Relaxed structures: amorphous SiO2/HfO2 with an oxide layer of 75% Rb and 25% Sn

Each slab has the added oxide between SiO2 below and HfO2 above. Learned potentials melted, quenched and relaxed it. DFT then relaxed only its middle, for up to 12 steps.

A slab (Hf24O103Rb6Si24Sn2), relaxed in r2SCAN:
159
Lattice="10.5 0 0 0 10.5 0 0 0 29" pbc="T T F"
O 3.676 7.601 5.003
O 3.082 10.198 5.137
O 5.307 5.463 5.218
O 2.122 2.226 5.3
O 2.661 4.949 5.294
O 0.123 4.007 5.495
O 5.762 9.239 5.51
Si 3.829 6.07 5.6
O 0.396 0.261 5.728
O 7.292 7.121 5.744
Si 4.127 9.036 5.682
O 7.866 4.524 5.752
O 8.358 9.813 5.807
Si 1.979 0.696 5.876
O 8.884 2.026 5.853
Si 1.704 3.715 5.856
Si 6.698 5.622 6.099
Si 9.169 3.607 6.177
Si 7.172 8.71 6.176
Si 9.377 0.523 6.305
O 3.804 6.419 7.183
O 4.008 9.13 7.299
O 2.336 0.606 7.471
O 1.901 3.538 7.459
O 6.119 5.39 7.651
O 9.402 3.874 7.762
O 7.287 8.563 7.81
O 9.405 0.626 7.932
O 8.967 6.445 8.046
Si 3.455 10.267 8.294
Si 4.685 5.792 8.374
Si 9.754 5.168 8.667
O 0.86 5.498 8.72
Si 8.414 7.812 8.72
O 4.608 0.813 8.817
Si 2.034 4.37 8.836
O 9.705 8.806 8.893
O 3.641 4.687 9.017
Si 9.294 10.323 9.332
O 2.732 9.537 9.533
O 4.914 6.827 9.586
O 7.799 10.152 10.042
O 9.345 4.887 10.202
O 7.946 7.576 10.249
O 2.943 1.803 10.329
O 1.549 3.816 10.28
O 10.288 0.459 10.44
Si 4.488 1.308 10.357
O 5.525 2.414 10.788
O 6.836 4.907 10.991
Si 7.385 8.89 11.047
Si 3.056 9.544 11.114
Si 4.808 7.223 11.168
Si 2.268 2.834 11.348
O 4.329 0.03 11.385
O 5.893 8.405 11.396
Si 8.347 4.62 11.454
O 3.395 8.015 11.508
Si 0.516 0.568 11.88
Sn 5.279 4.056 11.911
O 8.389 3.052 11.976
Rb 1.294 6.047 11.991
O 1.73 9.965 11.951
O 1.116 2.045 12.166
O 4.71 5.968 12.159
O 3.329 3.59 12.275
O 8.04 9.28 12.447
O 8.886 5.488 12.727
O 10.075 0.222 13.134
Si 7.732 2.781 13.452
O 6.191 3.33 13.526
Si 8.563 10.276 13.609
O 7.732 1.178 13.769
Si 9.276 5.141 14.348
O 0.378 5.229 14.381
O 8.613 3.614 14.536
Rb 1.068 8.418 14.492
O 8.648 9.468 14.95
O 8.521 6.266 15.241
Rb 5.14 5.896 15.736
O 2.515 6.677 15.724
Rb 4.99 1.582 15.984
Rb 10.103 1.463 16.326
Sn 1.531 5.11 16.255
Hf 8.489 7.951 16.348
O 3.073 3.846 16.596
O 10.374 4.18 16.792
O 6.637 8.512 16.766
O 10.325 8.597 16.832
Rb 3.145 8.857 17.433
O 1.202 0.008 18.442
O 5.082 2.692 18.395
O 1.597 5.392 18.42
O 5.183 10.423 18.388
O 8.394 2.704 18.478
O 5.035 5.232 18.529
O 8.487 7.897 18.455
O 8.472 10.458 18.46
O 1.429 2.785 18.595
O 8.331 5.202 18.572
Hf 3.271 3.81 18.663
Hf 6.764 9.262 18.701
Hf 10.153 3.868 18.806
Hf 10.174 9.269 18.777
Hf 6.705 3.82 19.019
O 3.24 7.519 19.741
O 6.468 7.633 19.883
O 10.485 7.641 19.93
Hf 4.897 1.119 20.017
Hf 1.525 1.233 20.024
Hf 8.461 6.51 20.003
Hf 8.459 1.29 20.09
O 3.288 2.378 20.124
Hf 4.867 6.434 20.118
Hf 1.601 6.455 20.111
O 10.176 2.364 20.269
O 6.686 2.387 20.39
O 3.212 5.037 20.521
O 10.194 5.159 20.458
O 6.764 10.339 20.512
O 3.222 10.449 20.549
O 6.734 5.155 20.574
O 10.12 10.349 20.552
O 1.461 1.014 22.183
O 4.962 1.017 22.177
O 8.452 1.016 22.18
O 1.463 6.266 22.187
O 4.966 6.269 22.189
O 8.455 6.267 22.191
O 1.466 3.737 22.376
O 4.963 3.74 22.381
O 8.461 3.74 22.379
O 1.465 8.987 22.379
O 4.967 8.986 22.382
O 8.463 8.987 22.379
Hf 3.215 4.853 22.67
Hf 6.712 4.857 22.673
Hf 10.214 4.854 22.668
Hf 3.216 10.101 22.663
Hf 6.714 10.103 22.663
Hf 10.213 10.102 22.664
Hf 1.464 2.264 23.766
Hf 4.962 2.263 23.766
Hf 8.46 2.266 23.765
Hf 1.465 7.517 23.771
Hf 4.966 7.516 23.776
Hf 8.463 7.517 23.775
O 3.216 0.967 24.136
O 6.709 0.97 24.137
O 10.206 0.969 24.136
O 3.214 6.219 24.145
O 10.215 6.22 24.143
O 3.211 3.409 24.195
O 6.712 3.412 24.195
O 10.215 3.41 24.188
O 6.711 6.22 24.153
O 3.215 8.661 24.193
O 6.717 8.665 24.197
O 10.214 8.662 24.193

A slab (Hf24O103Rb6Si24Sn2), relaxed in r2SCAN:
159
Lattice="10.5 0 0 0 10.5 0 0 0 30" pbc="T T F"
O 2.317 4.683 5.494
O 4.77 3.497 5.687
O 10.159 4.002 5.656
O 4.715 6.122 5.765
O 7.372 3.883 6.046
Si 3.841 4.795 6.086
O 1.594 2.268 6.268
Si 1.159 3.825 6.282
O 6.919 7.622 6.298
O 6.469 1.469 6.519
O 2.811 0.039 6.64
Si 6.066 3.047 6.57
Si 8.874 3.632 6.608
O 8.157 9.908 6.641
Si 5.41 7.195 6.774
O 4.389 8.449 6.842
O 8.982 2.022 6.901
O 9.612 7.793 7.055
Si 7.846 0.887 7.197
Si 8.081 8.376 7.182
Si 2.26 1.358 7.416
Si 3.17 9.232 7.533
O 3.602 4.779 7.685
O 1.856 8.238 7.7
O 1.033 4.197 7.869
O 8.996 4.578 7.93
O 5.712 3.369 8.142
O 3.384 2.216 8.229
Si 0.318 7.854 8.175
O 5.585 6.609 8.289
O 1.217 0.791 8.519
Si 4.162 3.597 8.628
O 7.567 8.204 8.741
O 7.768 0.681 8.782
Si 10.361 4.846 8.783
O 0.245 6.421 8.949
O 3.718 9.927 8.91
O 10.392 9.069 9.152
Si 6.654 7.015 9.474
Si 0.348 0.142 9.703
O 5.537 1.236 9.826
O 7.554 5.722 9.987
Si 4.202 0.365 10.082
O 9.799 1.28 10.075
O 10.32 3.89 10.072
O 4.034 4.08 10.147
Si 7.122 1.125 10.182
O 7.849 2.439 10.714
O 6.038 7.587 10.844
O 3.269 1.436 10.86
Si 9.482 2.787 11.014
O 4.479 9.707 11.191
O 1.056 10.374 11.165
O 7.046 0.046 11.464
Si 7.567 5.022 11.492
Si 4.606 4.453 11.611
O 6.191 4.135 11.717
Rb 9.057 8.506 11.688
O 8.842 4.185 11.96
O 4.481 6.022 11.966
Si 5.662 10.061 12.22
O 10.398 2.179 12.278
Si 3.562 1.725 12.431
O 7.374 6.293 12.522
Si 5.836 7.027 12.517
Si 0.673 0.754 12.576
O 3.897 3.329 12.637
O 4.929 0.89 12.981
Rb 2.486 8.424 13.071
O 5.937 8.712 13.051
O 2.201 1.25 13.178
O 10.439 10.244 13.529
O 5.521 6.556 14.09
Rb 6.355 3.387 14.48
O 2.741 6.405 15.043
Rb 1.714 3.245 15.441
Rb 8.206 6.508 15.696
Rb 8.166 10.206 15.69
Hf 4.608 6.666 15.818
O 2.172 9.051 15.87
O 0.337 0.795 16.5
O 5.273 4.943 16.482
O 0.31 5.41 16.531
Sn 1.57 7.023 16.489
O 5.599 8.254 16.481
O 10.408 8.486 16.628
Si 0.975 9.815 16.627
O 3.47 6.991 17.699
O 9.167 3.128 18.16
O 3.901 2.942 18.251
O 6.426 2.975 18.315
O 1.15 3.147 18.308
O 9.004 6.697 18.327
O 1.258 9.854 18.283
O 3.909 10.265 18.3
O 6.426 10.309 18.288
Hf 5.132 8.526 18.412
O 9.186 10.125 18.402
Hf 10.321 1.458 18.539
Hf 5.204 4.65 18.48
Hf 10.343 4.866 18.517
O 6.1 6.562 18.523
O 1.062 6.765 18.482
Sn 5.088 1.36 18.792
Hf 10.162 8.352 18.839
O 3.608 4.967 19.738
Hf 2.487 3.133 19.807
Hf 7.799 3.136 19.845
Hf 7.622 6.607 19.854
Hf 2.528 6.686 19.855
Hf 2.548 10.121 19.876
Hf 7.731 10.166 19.879
O 8.862 4.878 20.003
O 3.643 8.348 19.968
O 8.896 1.432 20.061
O 1.089 1.32 20.173
O 3.6 1.391 20.245
O 1.103 4.889 20.249
O 6.32 8.483 20.202
O 6.351 4.761 20.28
O 8.781 8.367 20.255
O 6.377 1.376 20.369
O 1.084 8.423 20.364
O 2.237 3.131 21.967
O 7.488 3.128 21.97
O 2.233 6.639 21.965
O 7.485 6.628 21.969
O 2.239 10.13 21.963
O 7.49 10.123 21.971
O 4.964 3.13 22.164
O 10.212 3.132 22.159
O 4.96 6.63 22.161
O 10.208 6.632 22.159
O 4.965 10.129 22.163
O 10.213 10.131 22.158
Hf 0.83 1.381 22.448
Hf 0.826 4.883 22.449
Hf 0.829 8.381 22.447
Hf 6.08 1.379 22.456
Hf 6.077 4.882 22.455
Hf 6.078 8.38 22.454
Hf 3.489 6.631 23.549
Hf 3.492 10.128 23.548
Hf 3.492 3.129 23.551
Hf 8.744 3.128 23.552
Hf 8.742 6.63 23.551
Hf 8.747 10.127 23.55
O 2.201 1.382 23.92
O 7.453 1.381 23.926
O 2.197 4.885 23.92
O 7.451 4.882 23.925
O 2.2 8.386 23.921
O 7.451 8.379 23.927
O 4.641 1.379 23.977
O 9.893 1.378 23.971
O 4.638 4.88 23.977
O 9.891 4.88 23.974
O 4.64 8.378 23.977
O 9.893 8.38 23.974

A slab (Hf24O103Rb6Si24Sn2), relaxed in r2SCAN:
159
Lattice="10.5 0 0 0 10.5 0 0 0 30" pbc="T T F"
O 9.98 6.447 5.459
O 8.835 9.25 5.479
O 1.002 4.284 5.805
O 8.344 1.584 5.886
Si 9.176 7.733 6.097
O 3.7 4.014 6.222
O 8.813 4.104 6.2
O 4.013 0.08 6.26
O 2.123 1.965 6.325
Si 10.143 5.045 6.299
O 7.734 7.048 6.289
O 5.351 8.254 6.253
Si 8.335 0.041 6.408
O 6.27 3.27 6.471
Si 2.203 3.553 6.63
Si 7.845 2.907 6.721
O 1.362 9.98 6.684
O 6.756 10.362 6.747
O 5.545 5.747 6.84
Si 2.582 0.539 6.913
Si 5.262 9.753 6.876
Si 5.084 4.227 7.038
Si 6.294 7.138 6.97
O 10.095 8.07 7.394
O 9.394 0.018 7.663
Si 0.196 9.522 7.749
O 10.331 5.324 7.901
O 1.98 3.914 8.218
O 7.871 2.614 8.336
O 2.798 0.661 8.512
O 6.611 7.559 8.517
O 4.989 9.603 8.463
O 4.756 4.007 8.608
Rb 2.348 7.187 8.684
Si 0.583 4.335 8.948
O 10.26 2.956 9.121
O 0.914 9.46 9.198
Si 5.817 8.616 9.436
Si 8.755 2.833 9.672
Si 2.749 0.82 10.117
Si 4.425 3.625 10.165
O 3.62 2.229 10.312
O 0.577 5.148 10.332
O 4.726 7.792 10.29
O 8.558 4.234 10.472
O 6.669 9.532 10.451
O 8.563 1.536 10.629
O 3.669 4.936 10.844
O 3.404 9.965 10.819
O 1.404 1.11 10.969
O 5.81 3.431 11.017
Si 9.697 5.077 11.354
Rb 10.191 8.837 11.41
Si 3.979 8.617 11.499
O 9.286 6.453 11.932
Si 6.31 10.104 11.943
O 3.035 7.396 12.04
O 5.595 1.054 12.055
Si 8.573 1.276 12.235
Si 3.316 5.756 12.224
Si 6.079 2.581 12.371
O 10.164 3.996 12.507
O 5.176 9.072 12.544
Si 1.175 1.058 12.603
O 7.796 10.344 12.567
O 10.03 1.122 12.836
O 7.635 2.459 12.856
O 1.968 5.179 12.862
O 1.726 2.515 13.163
O 4.493 5.665 13.332
O 1.795 10.308 13.309
Si 1.019 3.96 13.387
O 5.249 3.169 13.608
Si 4.934 4.543 14.463
Rb 9.747 6.986 14.689
Rb 3.496 1.239 14.913
O 0.691 4.24 14.931
O 6.264 5.036 15.2
Rb 3.404 8.073 15.317
O 3.684 4.111 15.372
O 6.486 8.323 15.848
Rb 8.719 3.141 16.018
Sn 2.037 4.223 16.466
Sn 6.531 6.441 16.644
O 1.745 6.132 16.776
O 5.073 0.657 16.946
O 1.535 2.417 16.947
O 8.455 6.183 16.931
O 4.628 6.516 17.157
Hf 6.492 9.795 17.209
O 8.041 0.398 17.256
O 6.696 2.826 18.548
O 3.394 3.146 18.513
O 6.563 8.222 18.596
Hf 4.911 1.743 18.656
O 10.057 1.927 18.682
O 6.584 5.663 18.669
Hf 1.337 6.78 18.651
O 10.132 8.008 18.659
O 3.08 8.194 18.663
Hf 1.498 1.755 18.948
O 10.47 5.428 18.862
Hf 8.704 6.354 19.002
Hf 8.231 1.466 19.099
Hf 4.718 6.705 19.145
O 6.199 0.243 19.31
O 3.368 0.562 19.306
O 2.854 5.719 19.442
O 1.091 10.384 19.843
Hf 2.924 9.339 20.237
O 8.541 10.318 20.238
Hf 6.752 4.099 20.284
Hf 10.135 9.109 20.326
Hf 3.34 4.005 20.379
Hf 6.799 9.158 20.363
O 8.314 5.183 20.499
O 1.68 2.76 20.624
O 5.002 5.252 20.58
O 4.894 2.63 20.677
O 8.378 7.835 20.688
O 1.379 7.926 20.724
O 4.854 8.237 20.672
O 8.034 2.503 20.785
O 3.119 3.836 22.413
O 6.623 3.841 22.415
O 10.12 3.838 22.409
O 3.134 9.09 22.42
O 6.63 9.092 22.425
O 10.125 9.087 22.422
O 3.125 1.314 22.61
O 6.625 1.317 22.616
O 10.125 1.313 22.604
O 3.125 6.567 22.608
O 6.625 6.567 22.615
O 10.125 6.566 22.608
Hf 1.374 2.431 22.894
Hf 4.874 2.432 22.901
Hf 8.376 2.432 22.898
Hf 1.376 7.683 22.902
Hf 4.877 7.684 22.907
Hf 8.377 7.686 22.908
Hf 3.121 5.096 23.994
Hf 6.623 5.097 23.999
Hf 10.123 5.096 23.992
Hf 3.126 10.348 24.002
Hf 6.627 10.35 24.006
Hf 10.127 10.35 24
O 1.373 1 24.425
O 4.873 0.999 24.43
O 8.38 1.001 24.427
O 1.372 3.807 24.363
O 4.872 3.807 24.368
O 8.374 3.808 24.366
O 1.374 6.246 24.423
O 4.871 6.246 24.43
O 8.376 6.247 24.427
O 1.379 9.058 24.371
O 4.877 9.06 24.376
O 8.377 9.059 24.38

A slab (Hf24O103Rb6Si24Sn2), relaxed in r2SCAN:
159
Lattice="10.5 0 0 0 10.5 0 0 0 29" pbc="T T F"
O 6.786 10.088 5.032
O 9.535 0.22 5.237
O 4.285 0.281 5.225
O 1.712 0.873 5.16
O 4.627 8.132 5.291
O 4.343 5.45 5.538
O 7.779 2.079 5.591
O 3.583 2.873 5.583
O 2.183 6.984 5.606
Si 5.308 9.598 5.642
Si 8.001 0.454 5.769
Si 3.167 1.306 5.792
O 9.868 6.897 5.916
Si 0.483 0.132 5.971
Si 3.774 6.914 6.002
O 8.024 4.979 6.182
O 0.832 9.074 6.245
Si 4.42 4.039 6.366
Si 0.841 7.464 6.394
Si 7.532 3.424 6.515
O 5.934 3.531 6.573
Si 8.569 6.41 6.805
O 7.524 7.674 7.047
O 5.565 9.463 7.239
O 7.997 10.326 7.299
O 0.487 0.898 7.418
O 3.092 1.121 7.397
O 3.866 6.94 7.647
Si 7.041 9.083 7.801
O 8.294 2.97 7.866
O 3.903 4.361 7.88
O 1.005 6.893 7.918
O 9.058 6.115 8.316
Si 1.804 0.98 8.363
Si 3.947 5.738 8.754
Si 0 6.189 9.078
O 1.845 10.092 9.214
O 1.934 2.202 9.408
Si 7.884 2.779 9.368
O 6.874 9.118 9.41
O 6.681 1.729 9.585
O 5.272 6.006 9.696
O 0.113 4.704 9.817
O 2.706 5.74 9.793
O 7.414 4.193 9.984
O 9.264 2.358 10.117
O 4.216 9.511 10.177
O 10.485 7.289 10.262
Rb 9.569 10.071 10.365
Si 5.752 9.314 10.624
Si 2.673 9.838 10.607
O 4.259 1.994 10.727
Si 10.164 3.524 10.892
Si 5.793 1.71 10.983
Si 2.493 2.293 10.985
Si 5.486 6.392 11.29
O 2.076 8.531 11.318
Si 2.764 5.387 11.406
O 6.135 0.153 11.487
O 2.389 0.664 11.535
O 5.934 7.946 11.46
O 0.835 2.701 11.611
O 2.938 3.804 11.569
Si 7.422 4.168 11.614
Si 0.795 7.545 11.685
O 6.576 2.791 11.989
O 9.026 4.105 11.992
O 6.653 5.521 12.039
O 4.074 6.127 12.002
O 1.459 6.08 12.087
O 10.368 8.232 12.735
Rb 8.143 9.567 13.819
Rb 1.948 9.582 14.327
O 5.633 8.351 14.748
O 4.851 5.722 14.826
Rb 0.168 3.018 14.947
Rb 5.253 2.934 14.992
Rb 10.458 6.443 15.127
Sn 6.593 6.542 15.358
O 7.618 4.78 15.53
O 2.727 7.386 15.631
O 3.71 0.619 15.704
O 6.909 0.685 15.653
O 2.603 4.634 15.665
Si 3.517 5.975 15.712
O 8.138 7.729 15.696
Sn 5.328 9.932 15.873
O 1.415 2.515 17.315
O 9.135 2.602 17.32
O 3.96 6.012 17.35
O 1.509 9.621 17.324
O 6.546 6.31 17.381
O 6.638 2.688 17.462
O 4.087 9.35 17.479
O 6.609 9.481 17.475
O 9.145 9.68 17.474
Hf 7.75 0.91 17.6
O 3.916 2.653 17.584
Hf 7.843 4.364 17.618
O 1.437 6.074 17.612
O 9.149 6.092 17.593
Hf 2.704 0.873 17.677
Hf 2.521 4.237 17.803
Hf 2.518 7.871 17.768
Hf 7.971 7.906 17.8
Hf 10.425 2.54 18.951
Hf 5.297 2.666 19.015
Hf 5.241 6.14 19.03
Hf 0.014 9.671 18.971
O 6.358 0.84 19.117
O 6.388 4.464 19.14
Hf 0.002 6.065 19.058
Hf 5.302 9.533 19.11
O 1.143 0.857 19.16
O 1.082 4.231 19.237
O 1.091 7.924 19.213
O 6.425 7.823 19.346
O 3.832 0.751 19.392
O 9.068 0.899 19.413
O 9.068 4.274 19.407
O 3.811 7.776 19.436
O 3.835 4.423 19.451
O 9.13 7.887 19.472
O 4.971 2.597 21.128
O 10.222 2.593 21.124
O 4.972 6.096 21.127
O 10.221 6.092 21.125
O 4.971 9.594 21.127
O 10.22 9.591 21.125
O 2.443 2.593 21.323
O 7.694 2.592 21.322
O 2.443 6.095 21.322
O 7.692 6.092 21.32
O 2.443 9.595 21.322
O 7.692 9.593 21.32
Hf 3.555 0.844 21.611
Hf 8.805 0.843 21.607
Hf 3.556 4.346 21.611
Hf 8.806 4.343 21.607
Hf 3.557 7.845 21.61
Hf 8.805 7.843 21.607
Hf 0.968 2.592 22.711
Hf 6.22 2.593 22.712
Hf 0.968 6.092 22.71
Hf 6.219 6.092 22.711
Hf 0.97 9.592 22.711
Hf 6.22 9.592 22.712
O 2.114 0.842 23.135
O 4.922 0.846 23.085
O 7.364 0.842 23.133
O 10.171 0.845 23.082
O 2.113 4.343 23.133
O 4.922 4.349 23.087
O 7.364 4.342 23.133
O 10.172 4.344 23.083
O 2.114 7.843 23.134
O 4.922 7.845 23.086
O 7.365 7.842 23.131
O 10.172 7.843 23.082

A slab (Hf24O103Rb6Si24Sn2), relaxed in r2SCAN:
159
Lattice="10.5 0 0 0 10.5 0 0 0 30" pbc="T T F"
O 7.376 3.233 5.276
O 6.539 0.26 5.684
Si 7.037 1.801 6.061
O 9.09 5.178 6.176
O 6.461 5.6 6.23
Si 7.638 4.477 6.317
O 8.537 1.467 6.589
O 10.352 9.984 6.646
O 4.227 7.091 6.69
O 6.605 8.215 6.748
O 5.668 2.308 6.801
O 0.634 2.072 6.869
O 10.481 7.232 6.904
Si 6.073 9.755 6.901
O 4.453 9.65 7.037
Si 5.798 6.813 7.059
Si 9.944 0.983 7.175
O 2.06 8.692 7.171
O 3.15 3.108 7.266
O 0.946 4.693 7.278
Si 10.15 5.696 7.301
Si 0.469 8.68 7.421
Si 3.575 8.362 7.508
Si 1.544 3.213 7.607
O 7.687 3.846 7.815
Si 4.573 2.698 7.927
O 6.627 10.364 8.316
O 5.784 6.479 8.666
O 9.738 0.863 8.776
O 5.279 3.87 8.841
O 9.519 5.755 8.795
O 4.537 1.378 8.883
O 0.088 8.867 9.003
O 3.736 7.984 9.097
O 1.504 2.949 9.195
Si 6.876 3.673 9.199
Si 5.978 0.838 9.448
O 6.958 2.129 9.747
Si 4.755 6.942 9.798
Si 10.41 10.318 9.785
O 7.991 7.54 10.044
Si 8.503 6.095 10.112
O 1.342 0.483 10.232
O 7.504 4.728 10.227
Si 1.78 2.038 10.523
O 3.915 5.743 10.534
O 5.8 0.023 10.817
O 5.419 7.792 10.955
O 3.325 2.032 11.074
O 9.484 10.206 11.068
Rb 1.137 7.265 11.27
O 0.943 2.724 11.726
O 9.158 5.9 11.711
Si 3.86 5.244 12.091
O 4.765 3.892 12.33
Si 5.978 10.497 12.415
Si 4.051 2.406 12.483
O 2.328 4.873 12.45
Si 5.537 7.593 12.529
Si 9.038 9.887 12.579
Rb 8.652 3.139 12.737
O 7.559 0.075 12.806
O 9.12 8.308 12.775
O 6.898 6.88 12.903
O 5.17 1.319 12.952
O 4.352 6.537 12.98
Si 8.524 6.804 12.954
Si 1.55 3.504 13.076
O 5.359 9.131 13.077
O 10.111 0.072 13.568
O 2.868 2.591 13.575
O 0.426 3.763 14.088
O 8.824 6.261 14.423
Si 10.437 10.315 15.169
O 7.168 8.9 15.64
O 1.454 10.042 15.598
O 9.768 8.901 15.673
O 9.529 0.948 15.951
Rb 5.273 4.037 16.004
Rb 4.441 9.082 15.97
Sn 8.27 7.281 16.167
Sn 7.804 0.038 16.479
Rb 9.88 3.944 16.492
O 6.416 1.346 16.604
O 6.645 6.289 16.695
O 2.553 7.366 16.906
O 10.048 6.774 16.965
Hf 0.901 8.396 17.006
Rb 2.793 1.389 17.468
O 0.655 10.026 18.349
O 4.923 2.855 18.362
O 8.146 7.669 18.449
O 8.15 10.326 18.44
O 0.691 2.483 18.464
O 4.57 5.54 18.546
O 4.856 10.394 18.493
O 8.121 2.349 18.637
O 1.043 5.141 18.657
O 8.168 5.1 18.705
Hf 6.201 1.429 18.815
Hf 6.481 6.319 18.791
Hf 2.713 6.368 18.795
O 0.98 7.612 18.912
Hf 9.808 1.264 19.035
Hf 9.793 6.417 19.123
O 3.177 8.009 19.812
O 6.139 8.003 19.91
Hf 1.119 3.688 20.131
Hf 4.53 3.876 20.099
Hf 7.982 9.04 20.102
O 2.875 2.786 20.178
Hf 8.065 3.723 20.237
Hf 1.089 9.188 20.205
Hf 4.548 9.402 20.168
O 6.274 2.692 20.461
O 9.655 7.926 20.488
O 6.423 0.003 20.588
O 9.811 2.597 20.567
O 6.364 5.234 20.557
O 2.822 5.292 20.589
O 2.728 10.372 20.637
O 9.856 10.434 20.601
O 9.822 5.133 20.671
O 1.069 4.053 22.288
O 4.563 4.054 22.287
O 8.066 4.058 22.282
O 1.063 9.304 22.285
O 4.572 9.306 22.283
O 8.062 9.306 22.285
O 1.065 1.329 22.485
O 4.568 1.329 22.479
O 8.066 1.334 22.47
O 1.068 6.579 22.48
O 4.566 6.581 22.477
O 8.065 6.582 22.478
Hf 2.815 0.217 22.768
Hf 6.318 0.214 22.767
Hf 9.813 0.216 22.769
Hf 2.817 5.464 22.773
Hf 6.315 5.466 22.768
Hf 9.816 5.468 22.768
Hf 1.066 2.802 23.872
Hf 4.568 2.799 23.87
Hf 8.066 2.8 23.864
Hf 1.066 8.05 23.868
Hf 4.567 8.05 23.868
Hf 8.065 8.051 23.869
O 2.815 4.092 24.247
O 6.314 4.091 24.238
O 9.814 4.094 24.239
O 2.816 9.344 24.237
O 6.315 9.343 24.244
O 9.811 9.344 24.241
O 6.32 1.649 24.293
O 2.817 1.651 24.296
O 9.811 1.653 24.295
O 2.818 6.903 24.296
O 6.314 6.9 24.295
O 9.816 6.902 24.294

A slab (Hf24O103Rb6Si24Sn2), relaxed in r2SCAN:
159
Lattice="10.5 0 0 0 10.5 0 0 0 30" pbc="T T F"
O 6.931 1.698 5.486
O 6.355 4.455 5.715
O 7.755 9.486 5.71
O 8.863 3.273 5.835
O 6.727 7.056 5.985
Si 7.271 3.165 6.13
O 9.401 7.14 6.073
Si 6.895 0.259 6.287
O 0.881 2.665 6.323
O 5.298 10.439 6.29
O 4.234 6.1 6.4
Si 8.002 7.991 6.372
Si 5.842 5.8 6.531
O 1.516 6.285 6.539
O 3.029 1.208 6.908
O 3.01 3.944 6.93
Si 10.006 3.238 6.972
Si 2.876 5.554 7.124
Si 10.464 6.344 7.079
Si 2.219 2.569 7.242
O 10.113 4.796 7.418
Si 4.367 0.51 7.493
O 7.133 3.147 7.743
O 7.339 0.576 7.846
O 8.03 8.326 7.956
O 6.109 5.636 8.118
O 9.803 2.257 8.29
O 5.075 1.674 8.396
O 10.271 7.116 8.503
O 4.183 9.731 8.455
Si 6.678 1.872 8.613
O 2.779 5.827 8.723
O 1.797 2.549 8.822
Si 8.895 7.682 9.161
Si 0.42 1.924 9.43
Si 6.295 6.335 9.575
O 5.299 7.638 9.623
O 0.568 0.329 9.652
O 7.875 6.633 9.835
Si 4.739 9.13 9.89
O 6.927 2.219 10.145
O 9.286 8.831 10.146
Si 2.535 5.612 10.296
O 5.992 9.924 10.596
Si 10.053 10.101 10.73
O 8.884 0.74 10.847
O 5.935 5.334 10.76
O 1.005 5.375 10.798
O 0.341 2.668 10.855
O 3.509 4.461 10.92
Rb 3.633 1.815 11.05
O 3.561 9.402 11.014
O 2.975 6.938 11.121
Si 7.779 1.754 11.429
Si 4.908 4.676 11.837
O 0.198 9.631 12.072
O 8.581 2.927 12.185
Si 6.414 9.964 12.2
Si 10.202 2.787 12.338
Si 0.56 5.613 12.369
O 6.892 0.982 12.516
O 5.396 3.385 12.537
O 9.965 6.735 12.575
O 7.542 8.945 12.628
Si 3.176 6.713 12.723
Si 3.506 9.533 12.658
O 4.553 5.898 12.93
O 0.094 4.194 12.999
O 2.454 0.146 13.125
O 5.039 9.878 13.078
O 0.134 1.563 13.258
O 1.888 5.928 13.28
O 3.211 8.149 13.432
Hf 9.356 8.462 13.462
Si 1.055 0.398 14.011
Rb 7.719 5.114 14.05
O 0.144 9.677 14.554
O 8.602 7.664 14.952
Rb 5.791 2.142 15.199
O 1.553 1.235 15.301
Rb 5.764 7.852 15.546
Rb 9.272 1.519 16.086
Rb 0.429 6.63 16.246
O 7.682 3.795 16.358
O 4.002 10.166 16.594
Sn 2.782 1.234 16.839
O 3.803 2.927 16.767
O 5.68 5.269 18.09
O 1.664 2.296 18.215
Hf 7.58 4.011 18.248
O 9.516 5.222 18.226
O 2.281 4.96 18.343
O 2.134 7.876 18.346
O 5.848 8.003 18.314
O 2.165 10.385 18.339
O 9.33 7.95 18.422
O 9.282 10.431 18.359
O 5.989 10.458 18.389
O 5.916 2.727 18.454
O 9.307 2.712 18.452
Sn 4.158 3.979 18.502
Hf 4.156 9.333 18.559
Hf 0.51 3.97 18.834
Hf 0.494 9.2 18.877
Hf 7.595 9.256 18.865
O 7.535 5.486 19.846
Hf 5.779 6.561 19.79
Hf 5.879 1.377 19.906
Hf 2.348 6.542 19.877
Hf 9.293 6.516 19.875
O 4.038 0.235 19.984
Hf 2.213 1.302 19.969
Hf 9.247 1.366 19.951
O 4.082 5.447 20.065
O 3.872 2.726 20.175
O 0.572 5.449 20.222
O 0.507 0.16 20.265
O 7.585 0.153 20.289
O 4.024 7.986 20.261
O 0.549 2.716 20.434
O 7.574 2.673 20.384
O 7.541 7.949 20.377
O 0.531 7.955 20.41
O 2.282 1.567 22.037
O 5.784 1.567 22.036
O 9.28 1.561 22.034
O 2.276 6.816 22.035
O 5.782 6.818 22.032
O 9.285 6.811 22.032
O 2.282 4.092 22.225
O 5.781 4.093 22.223
O 9.281 4.087 22.229
O 2.282 9.342 22.226
O 5.781 9.344 22.224
O 9.283 9.338 22.225
Hf 0.532 2.973 22.517
Hf 4.031 2.977 22.518
Hf 7.53 2.974 22.519
Hf 0.531 8.222 22.518
Hf 4.03 8.228 22.515
Hf 7.531 8.225 22.513
Hf 2.282 0.309 23.618
Hf 5.783 0.31 23.617
Hf 9.282 0.307 23.617
Hf 2.281 5.56 23.616
Hf 5.782 5.561 23.614
Hf 9.282 5.559 23.617
O 0.529 1.599 23.989
O 4.032 1.601 23.988
O 7.532 1.601 23.993
O 0.533 4.408 24.043
O 4.032 4.411 24.043
O 7.529 4.411 24.043
O 0.529 6.849 23.993
O 4.03 6.852 23.985
O 7.531 6.852 23.985
O 0.532 9.658 24.045
O 4.033 9.659 24.044
O 7.531 9.659 24.04
